CuY2PSe2 (I-4m2)

This crystal was modelled from CuIn2PSe2 (I-4m2; itself a constructed crystal) by replacing In by Y.

r2SCAN: meta-GGA DFT (our DFT code), gave the structure
HSE06: hybrid DFT (our DFT code), at the r2SCAN geometry
PBEsol: plane-wave DFT (our DFT code), relaxed for itself

Computing times, on virtual CPUs of a shared AMD EPYC server
Method | k-points | One run
r2SCAN (our DFT code) | 7×7×7 | 56 s on 1 CPU
r2SCAN (VASP) | 7×7×7 | not given
PBEsol (our DFT code) | 7×7×7 | 37 s on 1 CPU
LAK (VASP) | 7×7×7 | not given
rMGGAC (VASP) | 7×7×7 | not given
HISS (our DFT code) | 4×4×4 | 57 s on 2 CPUs
HSE06 (our DFT code) | 4×4×4 | 49 s on 2 CPUs
One run is the wall time to compute the 6-atom cell from scratch, at fixed geometry with those k-points, plus any analysis of its bands, orbitals and charges, which differs between methods.

The formation energy's elemental references include orthorhombic P.

Band gap (eV): r2SCAN gives 0.85, HSE06 gives 1.56, PBEsol gives 0.59
Formation energy (eV/atom): r2SCAN gives −1.255, PBEsol gives −1.010
Volume per atom (Å³): r2SCAN gives 28.15, PBEsol gives 27.25
Harmonic-mean electron mass (m_e): r2SCAN gives 1.049, PBEsol gives 1.095
Harmonic-mean hole mass (m_e): r2SCAN gives 1.12, PBEsol gives 0.90
Highest TO phonon at Γ (cm⁻¹): PBEsol gives 310

In r2SCAN the gap is indirect; the valence edge is mainly Cu d and Se p; the conduction edge is mainly Y d.

At 0 K, PBEsol finds it unstable against strain, though local-orbital LDA in the program CP2K finds no imaginary vibration at the zone centre.

The crystal is tetragonal (I-4m2). Its primitive cell in JSON:
{"lattice_angstrom": [[0.0, -4.3847, 0.0], [-4.3847, 0.0, 0.0], [2.1924, -2.1924, -8.7856]], "species": ["P", "Cu", "Se", "Se", "Y", "Y"], "fractional": [[0.25, 0.25, 0.5], [0.0, 0.0, 0.0], [0.5667, 0.9333, 0.8667], [0.9333, 0.5667, 0.1333], [0.3412, 0.6588, 0.3176], [0.6588, 0.3412, 0.6824]]}

Y has 2 P at 2.72 and 2 Se at 2.73 Å; Cu has 4 Se at 2.49 Å.